Relaxed structures from a DFT study of these cases:
- MoCl5 adsorbed on a full inhibitor layer of trimethoxy(propyl)silane (bound by Si(nPr)(OMe)3 → SiC6H15O3* + ½ H2; 1.9 per nm²) on bare Ru(0001)
- the reaction MoCl5 → MoCl4* + Cl* at a full inhibitor layer of trimethoxy(propyl)silane (bound by Si(nPr)(OMe)3 → SiC6H15O3* + ½ H2; 1.9 per nm²) on bare Ru(0001)
- MoCl5 adsorbed on a full inhibitor layer of trimethoxy(propyl)silane (bound by Si(nPr)(OMe)3 → SiC6H15O3* + ½ H2; 1.9 per nm²), less one molecule per cell, on bare Ru(0001)
- the reaction MoCl5 → MoCl4* + Cl* at a full inhibitor layer of trimethoxy(propyl)silane (bound by Si(nPr)(OMe)3 → SiC6H15O3* + ½ H2; 1.9 per nm²), less one molecule per cell, on bare Ru(0001)

They can include metastable forms and reference structures, such as a clean host or a free molecule. Learned potentials proposed many of the starting structures, and made any amorphous part.

A slab (C18Cl5H45MoO9Ru100Si3, net moment 0.7 μB), relaxed in r2SCAN+rVV10 with the first 50 atoms held:
181
Lattice="13.485 0 0 -6.7425 11.6784 0 0 0 27.5" pbc="T T F"
Ru 0 1.557 6
Ru 2.697 1.557 6
Ru 5.394 1.557 6
Ru 8.091 1.557 6
Ru 10.788 1.557 6
Ru -1.349 3.893 6
Ru 1.348 3.893 6
Ru 4.045 3.893 6
Ru 6.742 3.893 6
Ru 9.439 3.893 6
Ru -2.697 6.229 6
Ru 0 6.229 6
Ru 2.697 6.229 6
Ru 5.394 6.229 6
Ru 8.091 6.229 6
Ru -4.046 8.564 6
Ru -1.349 8.564 6
Ru 1.348 8.564 6
Ru 4.045 8.564 6
Ru 6.742 8.564 6
Ru -5.394 10.9 6
Ru -2.697 10.9 6
Ru 0 10.9 6
Ru 2.697 10.9 6
Ru 5.394 10.9 6
Ru 1.348 0.779 8.126
Ru 4.045 0.779 8.126
Ru 6.742 0.779 8.126
Ru 9.439 0.779 8.126
Ru 12.136 0.779 8.126
Ru 0 3.114 8.126
Ru 2.697 3.114 8.126
Ru 5.394 3.114 8.126
Ru 8.091 3.114 8.126
Ru 10.788 3.114 8.126
Ru -1.349 5.45 8.126
Ru 1.348 5.45 8.126
Ru 4.045 5.45 8.126
Ru 6.742 5.45 8.126
Ru 9.439 5.45 8.126
Ru -2.697 7.786 8.126
Ru 0 7.786 8.126
Ru 2.697 7.786 8.126
Ru 5.394 7.786 8.126
Ru 8.091 7.786 8.126
Ru -4.046 10.121 8.126
Ru -1.349 10.121 8.126
Ru 1.348 10.121 8.126
Ru 4.045 10.121 8.126
Ru 6.742 10.121 8.126
Ru 0.003 1.554 10.207
Ru 5.403 1.555 10.242
Ru -1.343 3.887 10.22
Ru 1.335 3.889 10.225
Ru 4.052 3.9 10.25
Ru -1.332 8.562 10.25
Ru 0 10.903 10.244
Ru 2.698 10.895 10.244
Ru 2.69 1.561 10.253
Ru 8.082 1.56 10.258
Ru 10.786 1.555 10.256
Ru 6.742 3.891 10.275
Ru 9.439 3.898 10.267
Ru -2.702 6.237 10.254
Ru -0.001 6.232 10.277
Ru 2.695 6.245 10.262
Ru 5.39 6.231 10.254
Ru 8.093 6.237 10.251
Ru -4.047 8.57 10.271
Ru 1.349 8.553 10.262
Ru 4.043 8.562 10.263
Ru 6.752 8.563 10.263
Ru -5.393 10.884 10.277
Ru -2.698 10.902 10.26
Ru 5.396 10.887 10.26
Ru 9.407 0.739 12.309
Ru 1.365 0.785 12.305
Ru 4.055 0.776 12.266
Ru 12.089 0.777 12.295
Ru 2.703 3.138 12.278
Ru 5.387 3.135 12.291
Ru 10.797 3.073 12.29
Ru 8.106 3.152 12.322
Ru -1.384 5.427 12.319
Ru 1.365 5.441 12.3
Ru 4.078 5.473 12.277
Ru 6.736 5.453 12.294
Ru 9.438 5.459 12.275
Ru -2.667 7.79 12.29
Ru 5.38 7.789 12.28
Ru -4.017 10.122 12.344
Ru -1.336 10.129 12.27
Ru 1.338 10.119 12.275
Ru 4.051 10.11 12.265
Ru 6.681 0.8 12.363
Ru 0.002 3.089 12.393
Ru 8.11 7.748 12.359
Ru 0.018 7.816 12.371
Ru 2.718 7.805 12.366
Ru 6.721 10.102 12.351
H 4.2 1.636 14.412
H 5.321 3.021 14.368
H -2.255 7.784 14.375
O 9.116 0.585 14.532
C 6.306 1.07 14.511
Cl 11.587 1.873 14.453
Cl 2.33 4.459 14.471
H 7.15 5.563 14.535
H -0.148 6.654 14.543
C 8.166 7.479 14.528
C -0.101 7.747 14.533
H 1.308 10.465 14.523
O 8.248 3.116 14.57
Mo 0.143 3.247 14.612
H 6.093 6.942 14.59
O -4.046 10.037 14.627
O 6.748 9.95 14.624
Cl 1.398 1.166 14.683
O 2.678 7.884 14.748
C 5.153 2.009 14.837
H 9.188 4.919 14.828
Cl -1.511 5.025 14.767
H 9.139 7.051 14.813
H -1.522 9.32 14.826
H 3.067 10.337 14.797
H 6.11 0.074 14.929
H 4.682 8.235 14.901
H 4.904 10.748 14.932
H -2.408 11.201 14.918
C 7.035 6.571 14.997
C -1.452 8.245 15.012
C 2.186 10.936 15.015
Si 7.915 1.597 15.125
Si 8.122 9.176 15.167
C 8.997 4.014 15.406
H 4.166 6.593 15.389
C 3.917 7.654 15.421
C 5.81 10.58 15.509
C -3.218 10.802 15.521
H 9.953 3.575 15.683
Si 1.295 7.814 15.683
H 6.188 11.543 15.852
H -3.773 11.625 15.959
H 1.985 10.961 16.082
C 4.901 2.287 16.321
H 8.409 4.248 16.292
H -2.822 10.163 16.306
H 5.606 9.925 16.359
H 3.985 2.866 16.459
C 6.874 6.391 16.509
C -1.838 7.929 16.461
H 3.86 7.976 16.465
O 1.578 6.487 16.6
H -2.9 8.116 16.646
O 8.097 1.597 16.747
H 6.198 5.563 16.737
H -1.651 6.88 16.687
H 5.736 2.831 16.767
O 1.181 9.054 16.759
O 8.126 9.252 16.797
H 10.159 1.227 16.876
H 4.803 1.344 16.866
Cl -0.146 2.778 17.049
H 7.836 6.204 16.991
H 6.473 7.299 16.964
H -1.255 8.54 17.155
H -5.583 11.297 17.245
C 9.312 1.545 17.492
H 0.027 5.418 17.461
C 0.839 6.087 17.746
C -5.413 10.33 17.725
H 2.76 9.908 17.788
H 9.542 2.531 17.902
C 1.929 9.213 17.951
H 9.18 0.844 18.317
H 0.428 6.947 18.285
H 2.335 8.264 18.31
H -4.473 10.371 18.279
H 1.511 5.537 18.407
H 7.259 10.145 18.43
H 1.277 9.632 18.72

A slab (C18Cl5H45MoO9Ru100Si3, net moment 0.4 μB), relaxed in r2SCAN+rVV10 with the first 50 atoms held:
181
Lattice="13.485 0 0 -6.7425 11.6784 0 0 0 27.5" pbc="T T F"
Ru 0 1.557 6
Ru 2.697 1.557 6
Ru 5.394 1.557 6
Ru 8.091 1.557 6
Ru 10.788 1.557 6
Ru -1.349 3.893 6
Ru 1.348 3.893 6
Ru 4.045 3.893 6
Ru 6.742 3.893 6
Ru 9.439 3.893 6
Ru -2.697 6.229 6
Ru 0 6.229 6
Ru 2.697 6.229 6
Ru 5.394 6.229 6
Ru 8.091 6.229 6
Ru -4.046 8.564 6
Ru -1.349 8.564 6
Ru 1.348 8.564 6
Ru 4.045 8.564 6
Ru 6.742 8.564 6
Ru -5.394 10.9 6
Ru -2.697 10.9 6
Ru 0 10.9 6
Ru 2.697 10.9 6
Ru 5.394 10.9 6
Ru 1.348 0.779 8.126
Ru 4.045 0.779 8.126
Ru 6.742 0.779 8.126
Ru 9.439 0.779 8.126
Ru 12.136 0.779 8.126
Ru 0 3.114 8.126
Ru 2.697 3.114 8.126
Ru 5.394 3.114 8.126
Ru 8.091 3.114 8.126
Ru 10.788 3.114 8.126
Ru -1.349 5.45 8.126
Ru 1.348 5.45 8.126
Ru 4.045 5.45 8.126
Ru 6.742 5.45 8.126
Ru 9.439 5.45 8.126
Ru -2.697 7.786 8.126
Ru 0 7.786 8.126
Ru 2.697 7.786 8.126
Ru 5.394 7.786 8.126
Ru 8.091 7.786 8.126
Ru -4.046 10.121 8.126
Ru -1.349 10.121 8.126
Ru 1.348 10.121 8.126
Ru 4.045 10.121 8.126
Ru 6.742 10.121 8.126
Ru 0.001 1.527 10.185
Ru 2.696 1.553 10.24
Ru 5.404 1.557 10.243
Ru 10.78 1.553 10.248
Ru -1.356 3.903 10.227
Ru 1.357 3.904 10.235
Ru -1.333 8.557 10.245
Ru 0.003 10.905 10.24
Ru 8.086 1.558 10.26
Ru 4.047 3.908 10.26
Ru 6.742 3.888 10.277
Ru 9.431 3.903 10.259
Ru -2.697 6.237 10.254
Ru 0.004 6.226 10.291
Ru 2.693 6.244 10.272
Ru 5.388 6.227 10.258
Ru 8.089 6.237 10.252
Ru -4.05 8.57 10.266
Ru 1.348 8.553 10.257
Ru 4.046 8.561 10.27
Ru 6.746 8.567 10.263
Ru -5.396 10.886 10.288
Ru -2.699 10.898 10.257
Ru 2.697 10.895 10.251
Ru 5.399 10.895 10.273
Ru 0.004 3.094 12.219
Ru 9.436 0.728 12.315
Ru 1.372 0.812 12.302
Ru 4.064 0.761 12.26
Ru 12.117 0.804 12.29
Ru 2.715 3.078 12.281
Ru 5.385 3.135 12.297
Ru 8.107 3.141 12.327
Ru 10.786 3.087 12.265
Ru 6.73 5.444 12.292
Ru 4.064 5.472 12.296
Ru 9.433 5.459 12.275
Ru -2.678 7.796 12.285
Ru 5.375 7.779 12.288
Ru -4.027 10.125 12.342
Ru -1.331 10.13 12.263
Ru 1.337 10.123 12.272
Ru 4.047 10.116 12.273
Ru 6.708 0.785 12.368
Ru -1.383 5.441 12.371
Ru 1.383 5.448 12.393
Ru 0 7.831 12.36
Ru 2.712 7.831 12.358
Ru 8.091 7.751 12.353
Ru 6.719 10.119 12.366
H -2.375 7.906 14.334
H 4.371 1.679 14.403
Cl 1.844 2.053 14.43
Cl 11.652 2.211 14.388
H 5.566 2.99 14.404
O 9.28 0.554 14.537
C 6.417 0.984 14.531
O 8.264 3.029 14.545
Mo 0.07 3.821 14.511
H 6.839 5.67 14.484
C 8.051 7.477 14.507
C -0.201 7.918 14.51
H 5.917 7.151 14.552
O -4.065 10.046 14.628
H -0.15 6.846 14.692
H -1.66 9.477 14.704
O 6.776 10.006 14.694
H 3.976 10.795 14.69
H 8.82 4.975 14.8
Cl -1.802 5.305 14.771
Cl 1.934 5.345 14.755
H 8.972 6.966 14.825
O 2.573 8.406 14.787
C 5.324 1.991 14.86
C -1.569 8.41 14.936
H -2.527 11.351 14.895
H -0.563 11.666 14.917
H 12.644 0.155 14.969
C 6.826 6.685 14.957
H 4.595 8.671 15.014
Si 8.041 1.483 15.134
Si 8.125 9.153 15.175
C 8.756 4.067 15.397
C 3.378 11.418 15.362
C -3.363 10.968 15.474
C 6.516 11.149 15.532
C 3.765 8.215 15.558
Si 1.119 8.495 15.61
H 3.95 7.146 15.683
H 2.743 0.124 15.761
H 9.752 3.827 15.763
H -6.051 11.673 15.796
H 10.782 0.365 15.953
H 2.762 10.789 15.994
O 0.836 10.042 16.108
H 8.064 4.212 16.227
C 5.033 2.266 16.337
H 4.172 2.93 16.444
C -1.946 8.159 16.401
H -2.991 10.458 16.361
H 6.003 10.822 16.44
C 6.628 6.487 16.462
H 3.673 8.674 16.546
H -3.014 8.306 16.58
H 5.888 5.705 16.657
H -1.707 7.136 16.688
O 8.217 1.566 16.751
H 5.894 2.716 16.837
O 8.179 9.141 16.801
H 4.81 1.33 16.857
Cl -0.009 3.137 16.867
H 6.282 7.41 16.93
H 10.222 2.139 17.04
H 0.183 5.984 16.981
H 7.565 6.216 16.953
O 1.33 7.728 17.034
H -1.396 8.831 17.063
C 0.624 10.441 17.456
H -0.127 11.232 17.468
C 9.314 1.892 17.595
H 1.819 5.808 17.614
C 0.956 6.475 17.573
H -5.216 11.029 17.703
C -5.156 9.965 17.939
H 1.547 10.843 17.882
H 0.302 9.601 18.074
H 9.527 1.042 18.248
H 9.043 2.749 18.215
H -4.189 9.761 18.407
H 0.578 6.632 18.586
H 7.541 9.722 18.654

A slab (C18H45O9Ru100Si3), relaxed in r2SCAN+rVV10 with the first 50 atoms held:
175
Lattice="13.485 0 0 -6.7425 11.6784 0 0 0 27.5" pbc="T T F"
Ru 0 1.557 6
Ru 2.697 1.557 6
Ru 5.394 1.557 6
Ru 8.091 1.557 6
Ru 10.788 1.557 6
Ru -1.349 3.893 6
Ru 1.348 3.893 6
Ru 4.045 3.893 6
Ru 6.742 3.893 6
Ru 9.439 3.893 6
Ru -2.697 6.229 6
Ru 0 6.229 6
Ru 2.697 6.229 6
Ru 5.394 6.229 6
Ru 8.091 6.229 6
Ru -4.046 8.564 6
Ru -1.349 8.564 6
Ru 1.348 8.564 6
Ru 4.045 8.564 6
Ru 6.742 8.564 6
Ru -5.394 10.9 6
Ru -2.697 10.9 6
Ru 0 10.9 6
Ru 2.697 10.9 6
Ru 5.394 10.9 6
Ru 1.348 0.779 8.126
Ru 4.045 0.779 8.126
Ru 6.742 0.779 8.126
Ru 9.439 0.779 8.126
Ru 12.136 0.779 8.126
Ru 0 3.114 8.126
Ru 2.697 3.114 8.126
Ru 5.394 3.114 8.126
Ru 8.091 3.114 8.126
Ru 10.788 3.114 8.126
Ru -1.349 5.45 8.126
Ru 1.348 5.45 8.126
Ru 4.045 5.45 8.126
Ru 6.742 5.45 8.126
Ru 9.439 5.45 8.126
Ru -2.697 7.786 8.126
Ru 0 7.786 8.126
Ru 2.697 7.786 8.126
Ru 5.394 7.786 8.126
Ru 8.091 7.786 8.126
Ru -4.046 10.121 8.126
Ru -1.349 10.121 8.126
Ru 1.348 10.121 8.126
Ru 4.045 10.121 8.126
Ru 6.742 10.121 8.126
Ru 0.003 1.555 10.249
Ru 2.689 1.552 10.246
Ru 5.4 1.555 10.25
Ru 1.347 3.893 10.246
Ru 4.046 3.897 10.25
Ru -2.7 6.222 10.245
Ru 0.003 6.24 10.234
Ru 5.389 6.229 10.239
Ru 8.093 6.236 10.244
Ru -1.34 8.574 10.245
Ru 1.35 8.568 10.24
Ru 0.002 10.904 10.248
Ru 8.09 1.557 10.27
Ru 10.786 1.561 10.261
Ru -1.352 3.894 10.265
Ru 6.742 3.885 10.278
Ru 9.44 3.895 10.256
Ru 2.697 6.232 10.25
Ru -4.06 8.57 10.266
Ru 4.042 8.56 10.263
Ru 6.742 8.561 10.257
Ru -5.4 10.898 10.269
Ru -2.703 10.903 10.258
Ru 2.691 10.901 10.252
Ru 5.389 10.898 10.25
Ru 1.352 0.823 12.294
Ru 4.029 0.781 12.285
Ru 9.463 0.752 12.339
Ru 12.142 0.798 12.286
Ru 0.005 3.097 12.307
Ru 2.677 3.118 12.296
Ru 5.358 3.134 12.297
Ru 8.121 3.134 12.335
Ru 10.833 3.122 12.293
Ru -1.305 5.445 12.323
Ru 1.376 5.398 12.273
Ru 4.038 5.432 12.289
Ru 6.733 5.444 12.295
Ru 9.458 5.436 12.277
Ru -2.697 7.788 12.279
Ru -0.048 7.782 12.347
Ru 2.681 7.773 12.343
Ru 5.352 7.773 12.281
Ru -4.044 10.138 12.349
Ru -1.334 10.133 12.276
Ru 1.317 10.103 12.283
Ru 4.037 10.115 12.272
Ru 6.702 10.136 12.343
Ru 6.715 0.775 12.386
Ru 8.063 7.748 12.356
H -0.699 5.907 14.342
C -0.59 7.031 14.295
H -2.73 7.664 14.265
H 6.894 5.6 14.419
H 4.382 1.471 14.501
C 7.931 7.505 14.514
O 9.418 0.655 14.627
C 6.484 0.929 14.565
H 5.463 2.848 14.582
O 8.299 3.077 14.601
H 5.835 6.99 14.605
O 2.342 7.651 14.608
O -4.141 9.98 14.627
O 6.668 10.106 14.647
H 3.716 10.565 14.713
H 12.292 0.147 14.764
H 9.092 4.951 14.783
H 8.883 7.057 14.823
C 6.797 6.59 14.945
C -1.835 7.645 14.947
H -0.406 11.581 14.928
C 5.316 1.82 14.983
H 4.23 8.34 15.012
H 1.967 10.394 14.995
H -2.339 10.874 14.955
H 10.236 3.642 15.134
Si 8.084 1.521 15.153
H -1.646 8.696 15.173
Si 7.974 9.191 15.157
C 2.841 11.02 15.19
H 0.478 0.339 15.299
C 9.198 3.972 15.258
C 6.362 11.338 15.315
Si 0.864 7.424 15.363
C 3.483 7.697 15.481
C -3.296 10.765 15.467
H 3.015 0.079 15.618
H 2.206 4.799 15.553
H 3.89 6.691 15.602
H 0.472 4.494 15.713
H -2.562 5.86 15.919
C 1.342 4.928 16.218
C -2.308 6.888 16.187
O 0.654 8.835 16.166
H 8.934 4.046 16.315
H 3.008 11.095 16.269
H 6.042 11.131 16.339
C 6.703 6.271 16.438
H -3.149 10.263 16.427
C 5.048 1.941 16.484
O 1.131 6.301 16.535
H 3.197 8.1 16.457
H 5.987 5.465 16.621
H -3.186 7.355 16.644
H 4.124 2.498 16.667
O 8.239 1.555 16.791
H 7.674 5.964 16.834
O 8.012 9.215 16.795
H 4.952 0.951 16.94
H 10.327 1.677 16.909
H -1.513 6.837 16.936
H 5.867 2.449 16.996
H 6.391 7.152 17.002
H 1.519 4.389 17.15
H -0.958 9.21 17.411
H -5.247 11.195 17.444
C 9.435 1.671 17.544
C 0.127 9.064 17.456
C -5.427 10.186 17.821
H 0.579 9.976 17.852
H 9.416 2.596 18.127
H 0.343 8.23 18.13
H 9.503 0.83 18.238
H 7.114 10.183 18.372
H -4.623 9.929 18.516

A slab (C18H45O9Ru100Si3), relaxed in r2SCAN+rVV10 with the first 50 atoms held:
175
Lattice="13.485 0 0 -6.7425 11.6784 0 0 0 27.5" pbc="T T F"
Ru 0 1.557 6
Ru 2.697 1.557 6
Ru 5.394 1.557 6
Ru 8.091 1.557 6
Ru 10.788 1.557 6
Ru -1.349 3.893 6
Ru 1.348 3.893 6
Ru 4.045 3.893 6
Ru 6.742 3.893 6
Ru 9.439 3.893 6
Ru -2.697 6.229 6
Ru 0 6.229 6
Ru 2.697 6.229 6
Ru 5.394 6.229 6
Ru 8.091 6.229 6
Ru -4.046 8.564 6
Ru -1.349 8.564 6
Ru 1.348 8.564 6
Ru 4.045 8.564 6
Ru 6.742 8.564 6
Ru -5.394 10.9 6
Ru -2.697 10.9 6
Ru 0 10.9 6
Ru 2.697 10.9 6
Ru 5.394 10.9 6
Ru 1.348 0.779 8.126
Ru 4.045 0.779 8.126
Ru 6.742 0.779 8.126
Ru 9.439 0.779 8.126
Ru 12.136 0.779 8.126
Ru 0 3.114 8.126
Ru 2.697 3.114 8.126
Ru 5.394 3.114 8.126
Ru 8.091 3.114 8.126
Ru 10.788 3.114 8.126
Ru -1.349 5.45 8.126
Ru 1.348 5.45 8.126
Ru 4.045 5.45 8.126
Ru 6.742 5.45 8.126
Ru 9.439 5.45 8.126
Ru -2.697 7.786 8.126
Ru 0 7.786 8.126
Ru 2.697 7.786 8.126
Ru 5.394 7.786 8.126
Ru 8.091 7.786 8.126
Ru -4.046 10.121 8.126
Ru -1.349 10.121 8.126
Ru 1.348 10.121 8.126
Ru 4.045 10.121 8.126
Ru 6.742 10.121 8.126
Ru 0.003 1.555 10.249
Ru 2.69 1.552 10.246
Ru 1.347 3.894 10.247
Ru -2.7 6.221 10.246
Ru 0.004 6.24 10.234
Ru 5.388 6.23 10.239
Ru 8.093 6.236 10.243
Ru -1.341 8.573 10.244
Ru 1.35 8.568 10.238
Ru 0.002 10.904 10.246
Ru 5.4 1.555 10.25
Ru 8.089 1.557 10.269
Ru 10.787 1.561 10.26
Ru -1.351 3.894 10.265
Ru 4.047 3.896 10.25
Ru 6.742 3.884 10.279
Ru 9.44 3.895 10.257
Ru 2.696 6.232 10.251
Ru -4.061 8.57 10.267
Ru 4.042 8.56 10.264
Ru 6.742 8.561 10.257
Ru -5.4 10.898 10.269
Ru -2.703 10.904 10.258
Ru 2.691 10.9 10.252
Ru 5.389 10.898 10.251
Ru 1.353 0.821 12.294
Ru 4.03 0.782 12.286
Ru 9.465 0.753 12.336
Ru 12.144 0.8 12.285
Ru 0.007 3.097 12.306
Ru 2.678 3.12 12.297
Ru 5.359 3.133 12.298
Ru 8.121 3.133 12.337
Ru 10.833 3.124 12.293
Ru -1.304 5.442 12.32
Ru 1.375 5.399 12.275
Ru 4.038 5.432 12.289
Ru 6.732 5.444 12.295
Ru 9.458 5.433 12.277
Ru -2.697 7.785 12.28
Ru -0.051 7.783 12.344
Ru 2.679 7.774 12.345
Ru 5.351 7.773 12.282
Ru -4.045 10.138 12.35
Ru -1.335 10.133 12.275
Ru 1.317 10.103 12.281
Ru 4.035 10.115 12.274
Ru 6.703 10.137 12.343
Ru 6.718 0.772 12.384
Ru 8.061 7.748 12.357
H -2.772 7.534 14.238
C -0.6 7.047 14.297
H 6.878 5.602 14.418
H -0.656 5.925 14.371
H 4.395 1.446 14.504
C 7.919 7.504 14.515
O 9.446 0.666 14.624
C 6.499 0.912 14.563
H 5.471 2.828 14.576
O 8.301 3.072 14.611
H 5.82 6.997 14.592
O 2.322 7.658 14.613
O -4.137 9.973 14.629
O 6.674 10.116 14.646
H 3.796 10.607 14.681
H 12.35 0.192 14.759
H 9.109 4.943 14.791
H 8.866 7.049 14.83
C 6.78 6.594 14.941
C -1.876 7.634 14.915
H -0.388 11.562 14.92
C 5.329 1.801 14.982
H 4.214 8.342 15.015
H -2.331 10.862 14.95
H 10.243 3.627 15.14
H -1.744 8.703 15.075
H 2.068 10.395 15.053
Si 8.097 1.51 15.152
Si 7.973 9.191 15.157
C 2.933 11.047 15.197
H 0.538 0.33 15.305
C 9.208 3.963 15.266
C 6.401 11.356 15.313
Si 0.823 7.543 15.357
H 1.943 4.975 15.529
C 3.468 7.695 15.48
C -3.282 10.747 15.471
H 3.031 0.059 15.639
H 3.874 6.687 15.587
H -2.473 5.878 16.035
O 0.509 9.004 16.023
C -2.305 6.945 16.211
H 8.945 4.04 16.324
H 0.374 4.613 16.269
H 3.159 11.144 16.264
H 6.069 11.157 16.335
C 1.317 5.15 16.415
C 6.673 6.276 16.433
H -3.123 10.232 16.422
C 5.065 1.93 16.483
H 3.195 8.082 16.465
H 5.941 5.483 16.611
O 1.077 6.537 16.637
H -3.224 7.377 16.618
H 4.138 2.481 16.664
O 8.246 1.523 16.792
H 7.637 5.951 16.832
O 7.999 9.216 16.794
H 4.977 0.942 16.947
H 10.329 1.704 16.919
H 5.881 2.449 16.989
H -1.518 7.029 16.965
H 6.374 7.163 16.997
H 1.826 4.747 17.292
C 0.556 9.39 17.383
H 0.421 10.473 17.429
H -5.193 11.185 17.449
C 9.435 1.662 17.551
H 1.514 9.132 17.844
C -5.397 10.179 17.824
H -0.239 8.904 17.958
H 9.387 2.578 18.145
H 9.526 0.813 18.234
H 7.15 10.202 18.385
H -4.593 9.895 18.507

A slab (C18Cl5H45MoO9Ru100Si3, net moment 0.7 μB), relaxed in r2SCAN+rVV10 with the first 50 atoms held:
181
Lattice="13.485 0 0 -6.7425 11.6784 0 0 0 27.5" pbc="T T F"
Ru 0 1.557 6
Ru 2.697 1.557 6
Ru 5.394 1.557 6
Ru 8.091 1.557 6
Ru 10.788 1.557 6
Ru -1.349 3.893 6
Ru 1.348 3.893 6
Ru 4.045 3.893 6
Ru 6.742 3.893 6
Ru 9.439 3.893 6
Ru -2.697 6.229 6
Ru 0 6.229 6
Ru 2.697 6.229 6
Ru 5.394 6.229 6
Ru 8.091 6.229 6
Ru -4.046 8.564 6
Ru -1.349 8.564 6
Ru 1.348 8.564 6
Ru 4.045 8.564 6
Ru 6.742 8.564 6
Ru -5.394 10.9 6
Ru -2.697 10.9 6
Ru 0 10.9 6
Ru 2.697 10.9 6
Ru 5.394 10.9 6
Ru 1.348 0.779 8.126
Ru 4.045 0.779 8.126
Ru 6.742 0.779 8.126
Ru 9.439 0.779 8.126
Ru 12.136 0.779 8.126
Ru 0 3.114 8.126
Ru 2.697 3.114 8.126
Ru 5.394 3.114 8.126
Ru 8.091 3.114 8.126
Ru 10.788 3.114 8.126
Ru -1.349 5.45 8.126
Ru 1.348 5.45 8.126
Ru 4.045 5.45 8.126
Ru 6.742 5.45 8.126
Ru 9.439 5.45 8.126
Ru -2.697 7.786 8.126
Ru 0 7.786 8.126
Ru 2.697 7.786 8.126
Ru 5.394 7.786 8.126
Ru 8.091 7.786 8.126
Ru -4.046 10.121 8.126
Ru -1.349 10.121 8.126
Ru 1.348 10.121 8.126
Ru 4.045 10.121 8.126
Ru 6.742 10.121 8.126
Ru 5.404 1.551 10.24
Ru -1.349 3.882 10.208
Ru 1.343 3.89 10.23
Ru 4.052 3.891 10.244
Ru 9.424 3.887 10.25
Ru -2.703 6.241 10.23
Ru 8.082 6.242 10.245
Ru -1.334 8.567 10.248
Ru 1.349 8.562 10.246
Ru -2.698 10.903 10.249
Ru 0.004 10.898 10.244
Ru 2.695 10.895 10.241
Ru 10.8 1.548 10.266
Ru 0.002 1.555 10.25
Ru 2.688 1.56 10.267
Ru 8.083 1.555 10.259
Ru 6.738 3.891 10.271
Ru 0.012 6.238 10.267
Ru 2.694 6.243 10.256
Ru 5.389 6.235 10.253
Ru -4.057 8.571 10.27
Ru 4.04 8.562 10.276
Ru 6.745 8.568 10.272
Ru -5.397 10.889 10.283
Ru 5.402 10.897 10.282
Ru 9.425 0.745 12.301
Ru 1.397 0.767 12.34
Ru 4.072 0.771 12.27
Ru 12.113 0.785 12.348
Ru 2.725 3.136 12.296
Ru 5.39 3.129 12.281
Ru 8.075 3.125 12.325
Ru 10.787 3.129 12.261
Ru -1.352 5.435 12.258
Ru 1.36 5.447 12.289
Ru 6.719 5.447 12.283
Ru 9.447 5.435 12.267
Ru 4.078 5.463 12.278
Ru -2.684 7.79 12.28
Ru 5.361 7.789 12.29
Ru -4.01 10.115 12.337
Ru -1.322 10.122 12.269
Ru 1.321 10.095 12.275
Ru 4.038 10.106 12.279
Ru 6.708 0.764 12.366
Ru -0.009 3.157 12.403
Ru 8.081 7.741 12.365
Ru -0.028 7.77 12.387
Ru 2.69 7.798 12.358
Ru 6.725 10.101 12.372
Cl 10.703 4.635 14.216
H -2.621 7.254 14.197
C -0.434 7.163 14.442
O 9.32 0.624 14.491
C 6.438 0.839 14.542
H 4.318 1.302 14.5
H 5.344 2.722 14.523
Cl 2.498 4.261 14.53
H 6.462 5.941 14.451
H -0.382 6.068 14.548
C 8.02 7.468 14.532
H 3.588 10.534 14.507
Mo 0.448 2.838 14.556
O 8.26 3.013 14.568
O -3.92 9.919 14.606
H 5.886 7.553 14.688
O 6.88 10.036 14.714
Cl 1.752 0.922 14.782
Cl 12.051 1.353 14.761
H 8.855 6.83 14.833
H -1.813 8.732 14.778
H 1.843 10.379 14.82
H 4.136 6.739 14.87
C -1.807 7.654 14.869
O 2.342 7.698 14.887
H -2.079 10.728 14.937
H -0.421 11.488 14.897
C 5.247 1.698 14.953
H 8.228 4.995 14.997
C 6.695 6.88 15
H 4.956 9.389 14.996
C 2.733 10.983 15.014
Si 8.025 1.468 15.104
Si -5.271 9.145 15.165
C 7.887 4.076 15.451
C -2.962 10.482 15.52
H 6.803 4.099 15.574
C 3.459 7.163 15.609
Si 0.836 7.782 15.6
C 5.728 9.913 15.557
H 5.39 10.907 15.832
O 0.376 9.314 16.001
H -3.358 11.382 15.979
H 2.93 11.027 16.09
H 3.963 7.955 16.168
H 3.14 6.387 16.3
C -2.247 7.248 16.278
H -2.711 9.759 16.293
H 8.371 3.946 16.419
Cl -0.347 4.043 16.403
H -2.117 6.176 16.432
C 5.001 1.848 16.456
C 6.564 6.581 16.498
H -3.29 7.504 16.479
H 5.964 9.345 16.457
H 4.039 2.332 16.645
O 8.254 1.478 16.728
H 10.132 2.425 16.652
H 5.702 5.94 16.7
O -5.179 9.207 16.803
H 5.005 0.871 16.947
H 5.787 2.439 16.93
H 7.46 6.082 16.875
O 1.121 6.982 16.996
H -1.639 7.775 17.018
H 6.458 7.493 17.085
H 0.728 10.994 17.132
H -5.744 11.201 17.106
C 9.492 1.858 17.334
C 0.545 9.928 17.269
C -5.359 10.333 17.65
H 10.04 0.966 17.651
H 1.38 9.491 17.826
H -0.368 9.811 17.864
H -0.347 6.033 18.101
H -4.405 10.604 18.111
H 9.274 2.464 18.214
C 0.452 6.767 18.216
H 7.421 10.07 18.442
H 0.028 7.693 18.615
H 1.178 6.38 18.934
